Relaxed surfaces of Sc6GeTe5 (C2/m)

Miller indices refer to the conventional cell with roughly a = 7.2 Å, b = 12.4 Å, c = 7.2 Å, beta = 109.4°. A slab's termination, or an adsorbate's site, needn't be the most stable one. Unless it was free, the lattice is the bulk crystal's, which may come from another functional.

A (10-1) slab (3 Ge, 18 Sc and 15 Te atoms), relaxed in RPBE:
36
Lattice="8.3572 0 0 0 12.5472 0 0 0 21.3149" pbc="T T F"
Te 2.12 2.061 7.49
Te 6.297 2.161 7.506
Te 6.297 10.386 7.506
Te 2.12 10.486 7.49
Ge 2.087 6.274 7.627
Te 6.286 6.274 7.56
Sc 4.304 0 7.901
Sc 0.212 4.336 7.878
Sc 3.993 4.4 7.884
Sc 3.993 8.147 7.884
Sc 0.212 8.211 7.878
Sc 8.316 0 8.052
Sc 2.209 6.274 10.524
Ge 0 0 10.657
Te 4.179 0 10.657
Sc 1.893 1.915 10.66
Sc 6.464 1.915 10.654
Te 4.179 4.014 10.657
Te 0 4.226 10.657
Te 0 8.321 10.657
Te 4.179 8.534 10.657
Sc 1.893 10.632 10.66
Sc 6.464 10.632 10.654
Sc 6.148 6.274 10.791
Sc 0.042 0 13.263
Sc 4.053 0 13.414
Sc 8.146 4.336 13.437
Sc 4.364 4.4 13.431
Sc 4.364 8.147 13.431
Sc 8.146 8.211 13.437
Ge 6.27 6.274 13.688
Te 6.238 2.061 13.825
Te 2.06 2.161 13.809
Te 2.071 6.274 13.755
Te 2.06 10.386 13.809
Te 6.238 10.486 13.825

A (10-1) slab with N added as an adsorbate (3 Ge, 1 N, 18 Sc and 15 Te atoms), relaxed in RPBE with the first 23 atoms held:
37
Lattice="8.3572 0 0 0 12.5472 0 0 0 21.3149" pbc="T T F"
Te 2.12 2.061 6.24
Te 2.12 10.486 6.24
Te 6.297 2.161 6.256
Te 6.286 6.274 6.31
Te 6.297 10.386 6.256
Ge 2.087 6.274 6.377
Sc 0.212 4.336 6.628
Sc 3.993 4.4 6.634
Sc 3.993 8.147 6.634
Sc 0.212 8.211 6.628
Sc 4.304 0 6.651
Sc 8.316 0 6.802
Sc 2.209 6.274 9.274
Ge 0 0 9.407
Te 4.179 0 9.407
Sc 1.893 1.915 9.41
Sc 6.464 1.915 9.404
Te 4.179 4.014 9.407
Te 0 4.226 9.407
Te 0 8.321 9.407
Te 4.179 8.534 9.407
Sc 1.893 10.632 9.41
Sc 6.464 10.632 9.404
Sc 6.128 6.267 9.539
N 6.698 1.719 11.557
Sc 8.195 0.202 11.942
Sc 4.21 8.329 12.203
Sc 8.064 8.453 12.188
Sc 4.945 1.09 12.265
Sc 7.346 3.527 12.258
Sc 4.079 4.713 12.285
Ge 6.167 6.43 12.331
Te 1.912 6.483 12.402
Te 1.921 10.455 12.434
Te 1.854 2.26 12.456
Te 6.083 10.727 12.542
Te 5.373 3.064 14.321

A (131) slab with N added as an adsorbate (3 Ge, 1 N, 18 Sc and 15 Te atoms), relaxed in RPBE with the first 23 atoms held:
37
Lattice="9.3411 0 0 3.712 11.2173 0 0 0 21.3574" pbc="T T F"
Te 5.586 7.491 6.237
Te 0.007 0.011 6.259
Te 3.69 1.891 6.339
Te 1.901 5.607 6.274
Te 9.322 9.368 6.295
Ge 7.462 3.751 6.387
Sc 6.604 1.193 6.647
Sc 10.004 2.918 6.641
Sc 4.911 4.589 6.642
Sc 8.35 6.296 6.619
Sc 6.519 10.29 6.696
Sc 12.099 8.425 6.827
Sc 7.452 3.748 9.286
Te 6.586 0.923 9.431
Te 0.942 2.82 9.429
Te 4.639 4.717 9.426
Sc 11.222 5.862 9.439
Te 8.301 6.596 9.395
Sc 5.351 7.588 9.412
Ge 2.798 8.429 9.429
Sc 9.586 9.27 9.446
Sc 3.714 10.995 9.419
Te 6.635 10.261 9.463
Sc 3.787 1.903 9.49
Sc 2.775 8.347 12.024
Sc 6.524 1.021 12.194
Sc 4.771 4.734 12.199
Sc 8.454 6.588 12.159
Ge 4.093 2.121 12.373
Sc 1.379 2.578 12.363
Sc 6.606 10.853 12.399
Te 7.614 3.779 12.474
Te 12.932 11.113 12.48
Te 1.892 5.585 12.604
Te 5.652 7.583 12.556
Te 9.334 9.387 12.597
N 2.559 1.338 13.331

A (131) slab with N added as an adsorbate (3 Ge, 1 N, 18 Sc and 15 Te atoms), relaxed in RPBE with the first 23 atoms held:
37
Lattice="9.3411 0 0 3.712 11.2173 0 0 0 21.3574" pbc="T T F"
Te 5.586 7.491 6.237
Te 0.007 0.011 6.259
Te 3.69 1.891 6.339
Te 1.901 5.607 6.274
Te 9.322 9.368 6.295
Ge 7.462 3.751 6.387
Sc 6.604 1.193 6.647
Sc 10.004 2.918 6.641
Sc 4.911 4.589 6.642
Sc 8.35 6.296 6.619
Sc 6.519 10.29 6.696
Sc 12.099 8.425 6.827
Sc 7.452 3.748 9.286
Te 6.586 0.923 9.431
Te 0.942 2.82 9.429
Te 4.639 4.717 9.426
Sc 11.222 5.862 9.439
Te 8.301 6.596 9.395
Sc 5.351 7.588 9.412
Ge 2.798 8.429 9.429
Sc 9.586 9.27 9.446
Sc 3.714 10.995 9.419
Te 6.635 10.261 9.463
Sc 3.737 1.868 9.525
N 9.84 9.211 11.596
Sc 11.857 8.566 11.955
Sc 0.951 2.846 12.216
Sc 4.6 4.39 12.211
Ge 3.523 1.871 12.346
Te 7.412 3.768 12.341
Sc 8.556 7.84 12.318
Sc 6.097 10.575 12.348
Sc 9.52 11.128 12.294
Te 5.462 7.498 12.424
Te 11.051 5.755 12.526
Te 8.952 0.128 12.567
Te 8.072 9.798 14.386

A (131) slab (3 Ge, 18 Sc and 15 Te atoms), relaxed in RPBE with the first 23 atoms held:
36
Lattice="9.3411 0 0 3.712 11.2173 0 0 0 21.3574" pbc="T T F"
Te 5.586 7.491 6.237
Te 0.007 0.011 6.259
Te 3.69 1.891 6.339
Te 1.901 5.607 6.274
Te 9.322 9.368 6.295
Ge 7.462 3.751 6.387
Sc 6.604 1.193 6.647
Sc 10.004 2.918 6.641
Sc 4.911 4.589 6.642
Sc 8.35 6.296 6.619
Sc 6.519 10.29 6.696
Sc 12.099 8.425 6.827
Sc 7.452 3.748 9.286
Te 6.586 0.923 9.431
Te 0.942 2.82 9.429
Te 4.639 4.717 9.426
Sc 11.222 5.862 9.439
Te 8.301 6.596 9.395
Sc 5.351 7.588 9.412
Ge 2.798 8.429 9.429
Sc 9.586 9.27 9.446
Sc 3.714 10.995 9.419
Te 6.635 10.261 9.463
Sc 3.77 1.888 9.562
Sc 2.823 8.415 12.031
Sc 6.294 1.027 12.215
Sc 1.202 2.699 12.22
Sc 4.605 4.422 12.209
Sc 8.399 6.54 12.163
Sc 6.566 10.535 12.244
Ge 3.744 1.866 12.472
Te 7.518 3.725 12.512
Te 9.303 0.012 12.581
Te 1.862 5.608 12.595
Te 5.6 7.468 12.564
Te 9.334 9.341 12.616

A (10-1) slab with H added as an adsorbate (3 Ge, 1 H, 18 Sc and 15 Te atoms), relaxed in RPBE with the first 23 atoms held:
37
Lattice="8.3572 0 0 0 12.5472 0 0 0 21.3149" pbc="T T F"
Te 2.12 2.061 6.24
Te 2.12 10.486 6.24
Te 6.297 2.161 6.256
Te 6.286 6.274 6.31
Te 6.297 10.386 6.256
Ge 2.087 6.274 6.377
Sc 0.212 4.336 6.628
Sc 3.993 4.4 6.634
Sc 3.993 8.147 6.634
Sc 0.212 8.211 6.628
Sc 4.304 0 6.651
Sc 8.316 0 6.802
Sc 2.209 6.274 9.274
Ge 0 0 9.407
Te 4.179 0 9.407
Sc 1.893 1.915 9.41
Sc 6.464 1.915 9.404
Te 4.179 4.014 9.407
Te 0 4.226 9.407
Te 0 8.321 9.407
Te 4.179 8.534 9.407
Sc 1.893 10.632 9.41
Sc 6.464 10.632 9.404
Sc 6.154 6.274 9.518
Sc 0.045 0 12.022
Sc 4.368 4.376 12.189
Sc 8.171 4.351 12.189
Sc 4.368 8.169 12.189
Sc 8.171 8.194 12.189
Ge 6.268 6.273 12.419
Sc 4.074 12.546 12.427
Te 6.282 2.093 12.532
Te 2.041 2.188 12.508
Te 2.095 6.273 12.508
Te 2.039 10.357 12.512
Te 6.282 10.453 12.533
H 4.162 0.007 14.244

A (10-1) slab with H added as an adsorbate (3 Ge, 1 H, 18 Sc and 15 Te atoms), relaxed in RPBE with the first 23 atoms held:
37
Lattice="8.3572 0 0 0 12.5472 0 0 0 21.3149" pbc="T T F"
Te 2.12 2.061 6.24
Te 2.12 10.486 6.24
Te 6.297 2.161 6.256
Te 6.286 6.274 6.31
Te 6.297 10.386 6.256
Ge 2.087 6.274 6.377
Sc 0.212 4.336 6.628
Sc 3.993 4.4 6.634
Sc 3.993 8.147 6.634
Sc 0.212 8.211 6.628
Sc 4.304 0 6.651
Sc 8.316 0 6.802
Sc 2.209 6.274 9.274
Ge 0 0 9.407
Te 4.179 0 9.407
Sc 1.893 1.915 9.41
Sc 6.464 1.915 9.404
Te 4.179 4.014 9.407
Te 0 4.226 9.407
Te 0 8.321 9.407
Te 4.179 8.534 9.407
Sc 1.893 10.632 9.41
Sc 6.464 10.632 9.404
Sc 6.132 6.244 9.519
H 7.288 2.124 11.182
Sc 7.888 0.391 12.014
Sc 7.728 3.848 12.175
Sc 4.267 8.118 12.191
Sc 8.116 8.129 12.188
Sc 4.051 12.531 12.229
Sc 4.262 4.3 12.254
Te 1.998 6.192 12.434
Ge 6.19 6.192 12.389
Te 1.902 2.104 12.506
Te 2.014 10.386 12.486
Te 6.216 10.436 12.539
Te 5.798 2.038 13.631

A (10-1) slab with H added as an adsorbate (3 Ge, 1 H, 18 Sc and 15 Te atoms), relaxed in RPBE with the first 23 atoms held:
37
Lattice="8.3572 0 0 0 12.5472 0 0 0 21.3149" pbc="T T F"
Te 2.12 2.061 6.24
Te 2.12 10.486 6.24
Te 6.297 2.161 6.256
Te 6.286 6.274 6.31
Te 6.297 10.386 6.256
Ge 2.087 6.274 6.377
Sc 0.212 4.336 6.628
Sc 3.993 4.4 6.634
Sc 3.993 8.147 6.634
Sc 0.212 8.211 6.628
Sc 4.304 0 6.651
Sc 8.316 0 6.802
Sc 2.209 6.274 9.274
Ge 0 0 9.407
Te 4.179 0 9.407
Sc 1.893 1.915 9.41
Sc 6.464 1.915 9.404
Te 4.179 4.014 9.407
Te 0 4.226 9.407
Te 0 8.321 9.407
Te 4.179 8.534 9.407
Sc 1.893 10.632 9.41
Sc 6.464 10.632 9.404
Sc 6.147 6.257 9.524
Sc 0.071 12.52 12.007
Sc 4.57 4.41 12.243
Sc 7.931 4.375 12.243
Sc 4.251 8.217 12.18
Sc 8.249 8.279 12.183
Sc 4.026 12.53 12.158
Ge 6.263 6.555 12.29
Te 6.243 1.9 12.51
Te 2.055 2.173 12.528
Te 2.077 6.179 12.481
Te 2.064 10.387 12.624
Te 6.235 10.485 12.556
H 6.255 4.671 13.251

A (10-1) slab with OH added as an adsorbate (3 Ge, 1 H, 1 O, 18 Sc and 15 Te atoms), relaxed in RPBE with the first 23 atoms held:
38
Lattice="8.3572 0 0 0 12.5472 0 0 0 21.3149" pbc="T T F"
Te 2.12 2.061 6.24
Te 2.12 10.486 6.24
Te 6.297 2.161 6.256
Te 6.286 6.274 6.31
Te 6.297 10.386 6.256
Ge 2.087 6.274 6.377
Sc 0.212 4.336 6.628
Sc 3.993 4.4 6.634
Sc 3.993 8.147 6.634
Sc 0.212 8.211 6.628
Sc 4.304 0 6.651
Sc 8.316 0 6.802
Sc 2.209 6.274 9.274
Ge 0 0 9.407
Te 4.179 0 9.407
Sc 1.893 1.915 9.41
Sc 6.464 1.915 9.404
Te 4.179 4.014 9.407
Te 0 4.226 9.407
Te 0 8.321 9.407
Te 4.179 8.534 9.407
Sc 1.893 10.632 9.41
Sc 6.464 10.632 9.404
Sc 6.16 6.274 9.529
Sc 0.047 0 12.013
Sc 4.368 4.38 12.183
Sc 8.161 4.371 12.191
Sc 4.368 8.167 12.183
Sc 8.161 8.176 12.191
Ge 6.26 6.274 12.442
Te 6.277 2.086 12.516
Te 2.047 2.185 12.49
Te 2.093 6.274 12.513
Te 2.047 10.362 12.49
Te 6.277 10.461 12.516
Sc 4.068 0 12.885
O 4.108 0 14.73
H 4.045 0 15.69

A (10-1) slab with OH added as an adsorbate (3 Ge, 1 H, 1 O, 18 Sc and 15 Te atoms), relaxed in RPBE with the first 23 atoms held:
38
Lattice="8.3572 0 0 0 12.5472 0 0 0 21.3149" pbc="T T F"
Te 2.12 2.061 6.24
Te 2.12 10.486 6.24
Te 6.297 2.161 6.256
Te 6.286 6.274 6.31
Te 6.297 10.386 6.256
Ge 2.087 6.274 6.377
Sc 0.212 4.336 6.628
Sc 3.993 4.4 6.634
Sc 3.993 8.147 6.634
Sc 0.212 8.211 6.628
Sc 4.304 0 6.651
Sc 8.316 0 6.802
Sc 2.209 6.274 9.274
Ge 0 0 9.407
Te 4.179 0 9.407
Sc 1.893 1.915 9.41
Sc 6.464 1.915 9.404
Te 4.179 4.014 9.407
Te 0 4.226 9.407
Te 0 8.321 9.407
Te 4.179 8.534 9.407
Sc 1.893 10.632 9.41
Sc 6.464 10.632 9.404
Sc 6.139 6.25 9.391
Sc 0.097 12.488 12.005
Ge 6.254 6.647 12.103
Sc 4.215 8.287 12.17
Sc 8.269 8.347 12.171
Sc 3.981 12.505 12.156
Te 6.242 1.83 12.377
Te 2.044 2.144 12.53
Sc 4.68 4.529 12.458
Sc 7.803 4.504 12.464
Te 2.073 6.192 12.518
Te 6.227 10.5 12.559
Te 2.058 10.378 12.673
O 6.239 4.467 13.983
H 6.236 3.651 14.518

A (131) slab with H added as an adsorbate (3 Ge, 1 H, 18 Sc and 15 Te atoms), relaxed in RPBE with the first 23 atoms held:
37
Lattice="9.3411 0 0 3.712 11.2173 0 0 0 21.3574" pbc="T T F"
Te 5.586 7.491 6.237
Te 0.007 0.011 6.259
Te 3.69 1.891 6.339
Te 1.901 5.607 6.274
Te 9.322 9.368 6.295
Ge 7.462 3.751 6.387
Sc 6.604 1.193 6.647
Sc 10.004 2.918 6.641
Sc 4.911 4.589 6.642
Sc 8.35 6.296 6.619
Sc 6.519 10.29 6.696
Sc 12.099 8.425 6.827
Sc 7.452 3.748 9.286
Te 6.586 0.923 9.431
Te 0.942 2.82 9.429
Te 4.639 4.717 9.426
Sc 11.222 5.862 9.439
Te 8.301 6.596 9.395
Sc 5.351 7.588 9.412
Ge 2.798 8.429 9.429
Sc 9.586 9.27 9.446
Sc 3.714 10.995 9.419
Te 6.635 10.261 9.463
Sc 3.776 1.891 9.535
Sc 2.807 8.443 12.034
Sc 6.304 1.043 12.211
Sc 1.204 2.735 12.22
Sc 4.635 4.44 12.212
Sc 6.583 10.546 12.244
Ge 3.749 1.888 12.442
Sc 8.374 6.562 12.429
Te 7.525 3.706 12.469
Te 1.905 5.62 12.546
Te 5.557 7.508 12.518
Te 9.321 0.036 12.566
Te 9.345 9.398 12.583
H 8.402 6.528 14.248

A (131) slab with H added as an adsorbate (3 Ge, 1 H, 18 Sc and 15 Te atoms), relaxed in RPBE with the first 23 atoms held:
37
Lattice="9.3411 0 0 3.712 11.2173 0 0 0 21.3574" pbc="T T F"
Te 5.586 7.491 6.237
Te 0.007 0.011 6.259
Te 3.69 1.891 6.339
Te 1.901 5.607 6.274
Te 9.322 9.368 6.295
Ge 7.462 3.751 6.387
Sc 6.604 1.193 6.647
Sc 10.004 2.918 6.641
Sc 4.911 4.589 6.642
Sc 8.35 6.296 6.619
Sc 6.519 10.29 6.696
Sc 12.099 8.425 6.827
Sc 7.452 3.748 9.286
Te 6.586 0.923 9.431
Te 0.942 2.82 9.429
Te 4.639 4.717 9.426
Sc 11.222 5.862 9.439
Te 8.301 6.596 9.395
Sc 5.351 7.588 9.412
Ge 2.798 8.429 9.429
Sc 9.586 9.27 9.446
Sc 3.714 10.995 9.419
Te 6.635 10.261 9.463
Sc 3.772 1.9 9.537
H 10.807 6.602 11.202
Sc 2.749 7.93 12.055
Sc 6.413 0.982 12.22
Sc 9.138 6.268 12.155
Sc 6.587 10.489 12.243
Sc 1.267 2.743 12.276
Sc 4.614 4.456 12.271
Ge 3.83 1.817 12.409
Te 7.566 3.728 12.45
Te 5.652 7.433 12.453
Te 3.722 11.172 12.528
Te 9.377 9.252 12.564
Te 2.117 5.294 13.697

A (131) slab with H added as an adsorbate (3 Ge, 1 H, 18 Sc and 15 Te atoms), relaxed in RPBE with the first 23 atoms held:
37
Lattice="9.3411 0 0 3.712 11.2173 0 0 0 21.3574" pbc="T T F"
Te 5.586 7.491 6.237
Te 0.007 0.011 6.259
Te 3.69 1.891 6.339
Te 1.901 5.607 6.274
Te 9.322 9.368 6.295
Ge 7.462 3.751 6.387
Sc 6.604 1.193 6.647
Sc 10.004 2.918 6.641
Sc 4.911 4.589 6.642
Sc 8.35 6.296 6.619
Sc 6.519 10.29 6.696
Sc 12.099 8.425 6.827
Sc 7.452 3.748 9.286
Te 6.586 0.923 9.431
Te 0.942 2.82 9.429
Te 4.639 4.717 9.426
Sc 11.222 5.862 9.439
Te 8.301 6.596 9.395
Sc 5.351 7.588 9.412
Ge 2.798 8.429 9.429
Sc 9.586 9.27 9.446
Sc 3.714 10.995 9.419
Te 6.635 10.261 9.463
Sc 3.772 1.892 9.521
Sc 2.855 8.436 12.03
Sc 8.53 6.688 12.148
Sc 1.131 2.735 12.206
Sc 6.475 10.393 12.233
Sc 6.194 1.256 12.296
Ge 3.519 1.71 12.288
Sc 4.68 4.164 12.296
Te 7.688 3.882 12.397
Te 9.251 0.039 12.569
Te 1.96 5.619 12.579
Te 5.628 7.441 12.553
Te 9.377 9.462 12.61
H 5.331 2.652 13.409

A (131) slab with OH added as an adsorbate (3 Ge, 1 H, 1 O, 18 Sc and 15 Te atoms), relaxed in RPBE with the first 23 atoms held:
38
Lattice="9.3411 0 0 3.712 11.2173 0 0 0 21.3574" pbc="T T F"
Te 5.586 7.491 6.237
Te 0.007 0.011 6.259
Te 3.69 1.891 6.339
Te 1.901 5.607 6.274
Te 9.322 9.368 6.295
Ge 7.462 3.751 6.387
Sc 6.604 1.193 6.647
Sc 10.004 2.918 6.641
Sc 4.911 4.589 6.642
Sc 8.35 6.296 6.619
Sc 6.519 10.29 6.696
Sc 12.099 8.425 6.827
Sc 7.452 3.748 9.286
Te 6.586 0.923 9.431
Te 0.942 2.82 9.429
Te 4.639 4.717 9.426
Sc 11.222 5.862 9.439
Te 8.301 6.596 9.395
Sc 5.351 7.588 9.412
Ge 2.798 8.429 9.429
Sc 9.586 9.27 9.446
Sc 3.714 10.995 9.419
Te 6.635 10.261 9.463
Sc 3.779 1.891 9.548
Sc 2.804 8.455 12.029
Sc 6.291 1.043 12.212
Sc 1.206 2.723 12.214
Sc 4.636 4.422 12.207
Sc 6.573 10.554 12.237
Te 7.53 3.708 12.434
Ge 3.746 1.883 12.461
Te 1.893 5.623 12.514
Te 5.557 7.499 12.488
Te 9.333 9.383 12.547
Te 9.309 0.036 12.579
Sc 8.349 6.546 12.876
O 8.36 6.523 14.723
H 8.417 6.597 15.681

A (131) slab (4 Ge, 24 Sc and 20 Te atoms), relaxed in r2SCAN+rVV10:
48
Lattice="9.1873 0 0 3.655 11.0373 0 0 0 24.1346" pbc="T T F"
Te 9.177 0.037 7.376
Te 1.861 5.511 7.408
Te 5.508 7.351 7.362
Te 9.142 9.233 7.435
Te 3.617 1.852 7.649
Ge 7.324 3.699 7.626
Sc 9.848 2.869 7.939
Sc 8.209 6.234 7.926
Sc 6.495 1.152 7.955
Sc 4.793 4.556 7.971
Sc 6.343 10.083 8.001
Sc 11.933 8.301 8.06
Sc 7.343 3.711 10.336
Sc 5.274 7.466 10.345
Sc 11.06 5.764 10.375
Sc 9.421 9.122 10.378
Sc 3.625 10.8 10.354
Sc 3.692 1.867 10.748
Te 0.919 2.767 10.749
Ge 2.742 8.281 10.678
Te 6.46 0.917 10.772
Te 4.578 4.646 10.793
Te 8.195 6.49 10.752
Te 6.489 10.107 10.794
Te 9.127 0.038 13.341
Te 1.851 5.499 13.342
Te 7.422 3.655 13.383
Te 5.51 7.377 13.386
Sc 11.924 8.277 13.386
Te 9.156 9.228 13.362
Ge 3.687 1.864 13.457
Sc 6.195 1.023 13.756
Sc 1.155 2.679 13.79
Sc 4.556 4.381 13.76
Sc 8.273 6.433 13.799
Sc 6.459 10.382 13.78
Sc 0.086 0.062 16.134
Sc 3.684 1.844 16.075
Sc 7.407 3.911 16.209
Sc 10.823 5.588 16.164
Sc 5.769 7.276 16.196
Sc 9.122 8.993 16.18
Ge 8.292 6.446 16.508
Te 2.812 8.293 16.486
Te 6.475 0.912 16.7
Te 4.568 4.633 16.727
Te 10.109 2.794 16.772
Te 6.44 10.107 16.759

A (10-1) slab (4 Ge, 24 Sc and 20 Te atoms), relaxed in r2SCAN+rVV10:
48
Lattice="8.2208 0 0 0 12.3371 0 0 0 24.1002" pbc="T T F"
Te 2.082 2.026 7.387
Te 6.17 2.142 7.395
Te 6.17 10.195 7.395
Te 2.082 10.312 7.387
Ge 2.037 6.169 7.616
Te 6.171 6.169 7.62
Sc 0.186 4.229 7.948
Sc 3.915 4.285 7.931
Sc 0.186 8.108 7.948
Sc 3.915 8.052 7.931
Sc 4.207 0 7.966
Sc 8.173 0 8.046
Sc 6.343 1.846 10.347
Sc 2.085 6.169 10.324
Sc 6.343 10.491 10.347
Sc 1.897 1.892 10.366
Sc 1.897 10.446 10.366
Ge 0.028 0 10.668
Te 4.117 4.003 10.729
Sc 6.111 6.169 10.73
Te 4.117 8.334 10.729
Te 4.101 0 10.778
Te 8.204 4.107 10.765
Te 8.204 8.23 10.765
Te 6.174 2.062 13.335
Te 2.056 6.169 13.322
Te 6.174 10.275 13.335
Sc 0.045 0 13.37
Te 2.04 2.165 13.371
Ge 6.129 6.169 13.433
Te 2.04 10.172 13.371
Sc 4.26 4.277 13.734
Sc 4.26 8.06 13.734
Sc 4.072 0 13.776
Sc 8.035 4.323 13.753
Sc 8.035 8.014 13.753
Sc 1.95 6.169 16.135
Sc 6.204 6.169 16.054
Sc 2.242 1.884 16.169
Sc 5.971 1.94 16.152
Sc 5.971 10.397 16.152
Sc 2.242 10.453 16.169
Ge 4.12 0 16.484
Te 8.207 0 16.48
Te 8.208 4.026 16.706
Te 4.075 4.143 16.713
Te 4.075 8.194 16.713
Te 8.208 8.311 16.706

A (11-1) slab (2 Ge, 12 Sc and 10 Te atoms), relaxed in r2SCAN+rVV10:
24
Lattice="7.1246 0 0 2.3815 7.8683 0 0 0 24.9831" pbc="T T F"
Sc 7.448 4.154 7.835
Te 2.559 5.745 7.912
Te 1.421 1.637 7.972
Sc 3.565 3.317 9.247
Sc 4.77 7.011 9.287
Te 4.748 0.712 9.839
Ge 5.845 4.631 9.842
Sc 7.104 2.33 10.507
Sc 8.138 5.912 10.511
Te 3.422 7.522 11.684
Te 2.346 3.584 11.772
Sc 4.856 5.009 12.33
Sc 3.453 1.029 12.653
Te 5.964 2.454 13.211
Te 7.269 6.383 13.299
Sc 0.171 0.126 14.472
Sc 1.206 3.708 14.476
Ge 2.465 1.406 15.141
Te 3.561 5.326 15.145
Sc 4.745 2.721 15.736
Sc 5.921 6.895 15.697
Te 6.889 4.4 17.011
Te 5.751 0.292 17.071
Sc 0.862 1.883 17.149

A (010) slab (2 Ge, 12 Sc and 10 Te atoms), relaxed in r2SCAN+rVV10:
24
Lattice="7.1096 0 0 2.377 6.7219 0 0 0 25.3869" pbc="T T F"
Te 3.555 0 7.364
Te 1.189 3.361 7.386
Sc 6.04 1.523 7.929
Sc 3.446 5.199 7.929
Sc 2.216 1.54 9.492
Sc 7.271 5.182 9.492
Te 4.743 3.361 9.624
Ge 0 0 9.716
Sc 6.005 1.543 11.547
Sc 3.481 5.179 11.547
Te 1.189 3.361 11.605
Te 3.555 0 11.71
Te 4.743 3.361 13.677
Te 0 0 13.782
Sc 2.293 1.818 13.84
Sc 7.194 4.904 13.84
Ge 1.189 3.361 15.67
Te 3.555 0 15.763
Sc 6.082 1.821 15.895
Sc 3.404 4.901 15.895
Sc 2.258 1.838 17.458
Sc 7.229 4.884 17.458
Te 0 0 18.001
Te 4.743 3.361 18.022

A (110) slab (4 Ge, 24 Sc and 20 Te atoms), relaxed in r2SCAN+rVV10:
48
Lattice="7.1246 0 0 -2.372 14.02 0 0 0 26.7052" pbc="T T F"
Te 0.868 2.568 7.382
Te 2.203 6.324 8.195
Te 1.116 13.381 8.283
Sc 5.875 1.047 8.444
Sc 4.487 7.822 8.451
Te 3.542 10.358 9.087
Sc -0.038 4.715 9.157
Sc -1.225 12.091 9.347
Te 4.562 3.266 9.424
Sc 2.099 1.501 9.792
Sc 1.337 8.387 10.071
Ge -0.997 6.979 10.282
Ge 7.074 0.049 10.525
Sc 3.771 5.679 10.757
Sc 2.514 12.529 10.8
Te 0.134 10.753 11.436
Te 1.293 3.798 11.475
Sc 4.839 9.032 11.469
Sc 5.981 2.121 11.826
Te 3.542 0.615 12.327
Te 2.451 7.575 12.538
Sc -0.106 6.073 12.61
Sc -1.278 13.083 12.693
Te 3.591 11.356 13.328
Te 4.719 4.471 13.378
Sc 2.463 2.744 14.012
Sc 1.291 9.755 14.095
Te -1.266 8.253 14.167
Te 0.015 1.192 14.378
Sc 2.328 13.706 14.88
Sc 3.471 6.795 15.236
Te -0.108 12.029 15.23
Te 1.051 5.074 15.269
Sc 5.795 3.299 15.905
Sc 4.539 10.148 15.948
Ge 3.608 1.759 16.181
Ge 2.182 8.849 16.423
Sc -0.152 7.44 16.634
Sc 1.458 0.306 16.913
Te 3.747 12.561 17.281
Sc 2.41 3.736 17.358
Sc 1.223 11.112 17.548
Te 4.767 5.47 17.618
Sc 4.807 0.761 18.261
Sc 3.822 8.005 18.255
Te 0.069 2.446 18.422
Te -1.018 9.503 18.51
Te 0.317 13.26 19.323

A (17-1) slab (7 Ge, 42 Sc and 35 Te atoms), relaxed in r2SCAN+rVV10:
84
Lattice="8.2208 0 0 1.994 21.2612 0 0 0 28.6105" pbc="T T F"
Sc 1.625 0.899 7.808
Sc 6.579 0.907 7.813
Te 2.033 3.711 7.964
Te 6.173 3.711 7.988
Sc 1.952 19.078 8.87
Te 4.106 0.128 9.076
Sc 2.213 6.195 9.403
Sc 5.975 6.198 9.404
Te 6.134 9.076 9.637
Ge 8.213 0.238 9.689
Te 2.031 9.065 9.663
Sc 8.244 2.911 10.016
Sc 4.077 3.098 10.003
Te 4.083 17.893 10.244
Te 8.166 17.86 10.374
Te 8.205 5.698 11.044
Ge 4.094 5.594 11.061
Sc 1.832 11.565 11.097
Sc 6.31 11.574 11.093
Sc 4.02 20.709 11.167
Sc 8.189 20.68 11.192
Te 2.004 14.411 11.33
Te 6.121 14.419 11.324
Sc 4.115 8.232 11.635
Sc 8.16 8.62 11.748
Te 6.134 2.258 11.974
Te 2.079 2.217 12.088
Sc 2.147 17.168 12.36
Sc 5.961 17.169 12.382
Te 4.074 11.101 12.726
Sc 2.205 4.996 12.801
Sc 5.984 5.028 12.814
Ge 8.18 11.1 12.808
Te 2.013 20.017 13.216
Te 6.094 20.009 13.164
Sc 8.171 13.748 13.337
Sc 4.064 14.127 13.411
Te 2.029 7.782 13.689
Te 6.135 7.75 13.807
Sc 4.261 1.545 14.038
Sc 8.06 1.575 14.051
Ge 4.058 16.69 14.305
Te 8.168 16.69 14.305
Sc 6.283 10.543 14.559
Sc 1.861 10.574 14.573
Te 8.207 4.369 14.803
Te 4.093 4.336 14.921
Sc 4.052 19.252 15.2
Sc 8.166 19.632 15.273
Te 2.022 13.371 15.446
Te 6.103 13.363 15.394
Ge 6.163 1.018 15.803
Sc 3.917 7.123 15.81
Sc 8.359 7.091 15.797
Te 2.048 1.018 15.885
Sc 2.155 16.211 16.228
Sc 5.969 16.212 16.251
Te 4.043 9.901 16.523
Te 8.209 9.861 16.636
Sc 6.183 3.499 16.862
Sc 2.007 3.886 16.976
Te 1.994 18.961 17.286
Te 6.112 18.969 17.28
Sc 4.096 12.67 17.443
Sc 8.148 12.699 17.419
Sc 8.032 0.544 17.518
Sc 4.29 0.553 17.513
Ge 2.027 6.524 17.55
Te 6.138 6.42 17.567
Te 8.171 15.52 18.237
Te 4.033 15.487 18.367
Sc 2.045 9.021 18.607
Sc 6.098 9.207 18.595
Te 4.091 3.053 18.948
Ge 6.129 11.881 18.921
Te 8.208 3.042 18.973
Sc 3.909 5.924 19.208
Sc 8.368 5.92 19.207
Te 2.016 11.991 19.535
Sc 6.163 14.302 19.741
Te 4.089 8.407 20.646
Te 8.17 8.407 20.622
Sc 4.497 11.22 20.802
Sc 7.763 11.211 20.797

A (110) slab (2 Ge, 12 Sc and 10 Te atoms), relaxed in r2SCAN+rVV10 with the first 10 atoms held:
24
Lattice="7.1096 0 0 1.1885 7.0247 0 0 0 25.9899" pbc="T T F"
Te 3.555 1.896 10.719
Sc 6.089 6.31 10.999
Te 7.11 3.632 11.665
Sc 1.092 0.913 11.922
Te 3.555 5.417 12.637
Sc 4.829 2.895 13.353
Te 5.921 0.177 13.61
Sc 1.02 4.524 14.276
Te 2.366 1.913 14.556
Sc 4.829 6.183 15.144
Te 1.188 3.268 7.527
Sc 7.19 5.87 7.738
Sc 2.214 0.738 8.543
Te 4.657 5.116 8.52
Sc 6.048 2.456 9.254
Ge 0.008 0.028 9.721
Sc 2.256 4.602 10.077
Ge 5.872 3.755 15.618
Sc 7.035 1.398 16.23
Te 2.448 5.692 16.622
Sc 3.571 2.945 16.878
Sc 7.162 4.778 17.632
Te 4.716 0.361 17.675
Te 1.254 2.413 18.602
